Relaxed crystal structures

La4O4TeSe (P-3m1), relaxed in r2SCAN:
{"group": "P-3m1", "cell": {"a": 4.125, "c": 14.742}, "sites": [["Se", "1a", 0, 0, 0], ["Te", "1b", 0, 0, 0.5], ["La", "2d", "1/3", "2/3", 0.1396], ["La", "2d", "1/3", "2/3", 0.656], ["O", "2d", "1/3", "2/3", 0.3018], ["O", "2d", "1/3", "2/3", 0.8182]]}

La4O4TeSe (P4/mmm), relaxed in r2SCAN:
{"group": "P4/mmm", "cell": {"a": 4.078, "c": 12.98}, "sites": [["Se", "1a", 0, 0, 0], ["Te", "1d", 0.5, 0.5, 0.5], ["La", "2h", 0.5, 0.5, 0.1502], ["La", "2g", 0, 0, 0.3381], ["O", "4i", 0, 0.5, 0.2441]]}

La4ZnO4TeSe2 (I-4m2), relaxed in r2SCAN:
{"group": "I-4m2", "cell": {"a": 4.084, "c": 30.931}, "sites": [["Te", "2a", 0, 0, 0], ["Zn", "2c", 0, 0.5, 0.25], ["La", "4e", 0, 0, 0.4321], ["La", "4e", 0, 0, 0.1468], ["Se", "4e", 0, 0, 0.2969], ["O", "4f", 0, 0.5, 0.1077], ["O", "4f", 0, 0.5, 0.8932]]}

La10O10TeSe4 (P-3m1), relaxed in r2SCAN:
{"group": "P-3m1", "cell": {"a": 4.106, "c": 36.258}, "sites": [["Te", "1a", 0, 0, 0], ["Se", "2c", 0, 0, 0.204], ["Se", "2c", 0, 0, 0.4013], ["La", "2d", "1/3", "2/3", 0.0636], ["La", "2d", "1/3", "2/3", 0.8529], ["La", "2d", "1/3", "2/3", 0.261], ["La", "2d", "1/3", "2/3", 0.6556], ["La", "2d", "1/3", "2/3", 0.4583], ["O", "2d", "1/3", "2/3", 0.9192], ["O", "2d", "1/3", "2/3", 0.1298], ["O", "2d", "1/3", "2/3", 0.7217], ["O", "2d", "1/3", "2/3", 0.3271], ["O", "2d", "1/3", "2/3", 0.5244]]}

La2Zn2O2Te2Se (I-4m2), relaxed in r2SCAN:
{"group": "I-4m2", "cell": {"a": 4.156, "c": 24.549}, "sites": [["O", "2a", 0, 0, 0], ["O", "2b", 0, 0, 0.5], ["Se", "2c", 0, 0.5, 0.25], ["La", "4f", 0, 0.5, 0.0485], ["Te", "4f", 0, 0.5, 0.8723], ["Zn", "4e", 0, 0, 0.1947]]}

La4Zn3O4TeSe2S2 (I-4m2), relaxed in HSEsol:
{"group": "I-4m2", "cell": {"a": 3.994, "c": 41.204}, "sites": [["Te", "2a", 0, 0, 0], ["Zn", "2d", 0, 0.5, 0.75], ["Zn", "4f", 0, 0.5, 0.1824], ["La", "4e", 0, 0, 0.4496], ["La", "4e", 0, 0, 0.1099], ["Se", "4e", 0, 0, 0.2161], ["S", "4e", 0, 0, 0.3503], ["O", "4f", 0, 0.5, 0.0804], ["O", "4f", 0, 0.5, 0.9202]]}

La6Zn2O6Te2Se3 (I-4m2), relaxed in HSEsol:
{"group": "I-4m2", "cell": {"a": 4.049, "c": 49.14}, "sites": [["Se", "2a", 0, 0, 0], ["Zn", "4f", 0, 0.5, 0.0278], ["Se", "4e", 0, 0, 0.4425], ["La", "4e", 0, 0, 0.0925], ["O", "4f", 0, 0.5, 0.1167], ["O", "4f", 0, 0.5, 0.8828], ["La", "4e", 0, 0, 0.3586], ["Te", "4e", 0, 0, 0.1835], ["La", "4e", 0, 0, 0.2744], ["O", "2c", 0, 0.5, 0.25], ["O", "2d", 0, 0.5, 0.75]]}

La6Zn2O6Te2Se3 (I-4m2), relaxed in r2SCAN:
{"group": "I-4m2", "cell": {"a": 4.093, "c": 49.639}, "sites": [["Se", "2a", 0, 0, 0], ["Zn", "4f", 0, 0.5, 0.0275], ["Se", "4e", 0, 0, 0.4431], ["La", "4e", 0, 0, 0.092], ["O", "4f", 0, 0.5, 0.1163], ["O", "4f", 0, 0.5, 0.8832], ["La", "4e", 0, 0, 0.359], ["Te", "4e", 0, 0, 0.1833], ["La", "4e", 0, 0, 0.2744], ["O", "2c", 0, 0.5, 0.25], ["O", "2d", 0, 0.5, 0.75]]}

La6Zn2O6Te2Se3 (Imm2), relaxed in r2SCAN:
{"group": "Imm2", "cell": {"a": 4.078, "b": 4.11, "c": 49.379}, "sites": [["Te", "2a", 0, 0, 0], ["La", "2a", 0, 0, 0.5426], ["O", "2b", 0, 0.5, 0.0675], ["O", "2b", 0, 0.5, 0.5668], ["La", "2a", 0, 0, 0.0919], ["Se", "2a", 0, 0, 0.6269], ["Zn", "2b", 0, 0.5, 0.1563], ["Se", "2a", 0, 0, 0.1855], ["La", "2a", 0, 0, 0.7209], ["O", "2b", 0, 0.5, 0.2455], ["O", "2b", 0, 0.5, 0.7454], ["La", "2a", 0, 0, 0.2702], ["Se", "2a", 0, 0, 0.8053], ["Zn", "2b", 0, 0.5, 0.3351], ["Te", "2a", 0, 0, 0.3685], ["La", "2a", 0, 0, 0.9083], ["O", "2b", 0, 0.5, 0.4329], ["O", "2b", 0, 0.5, 0.9331], ["La", "2a", 0, 0, 0.4576]]}

La6Zn2O6Te2Se3 (Imm2), relaxed in r2SCAN:
{"group": "Imm2", "cell": {"a": 4.081, "b": 4.082, "c": 50.14}, "sites": [["Te", "2a", 0, 0, 0], ["Zn", "2b", 0, 0.5, 0.032], ["Se", "2a", 0, 0, 0.5613], ["La", "2a", 0, 0, 0.0963], ["O", "2b", 0, 0.5, 0.1204], ["O", "2b", 0, 0.5, 0.6209], ["La", "2a", 0, 0, 0.645], ["Te", "2a", 0, 0, 0.1869], ["La", "2a", 0, 0, 0.7288], ["O", "2b", 0, 0.5, 0.253], ["O", "2b", 0, 0.5, 0.753], ["La", "2a", 0, 0, 0.2773], ["Se", "2a", 0, 0, 0.8162], ["La", "2a", 0, 0, 0.3551], ["O", "2b", 0, 0.5, 0.3796], ["O", "2b", 0, 0.5, 0.8791], ["La", "2a", 0, 0, 0.9037], ["Se", "2a", 0, 0, 0.4387], ["Zn", "2b", 0, 0.5, 0.468]]}
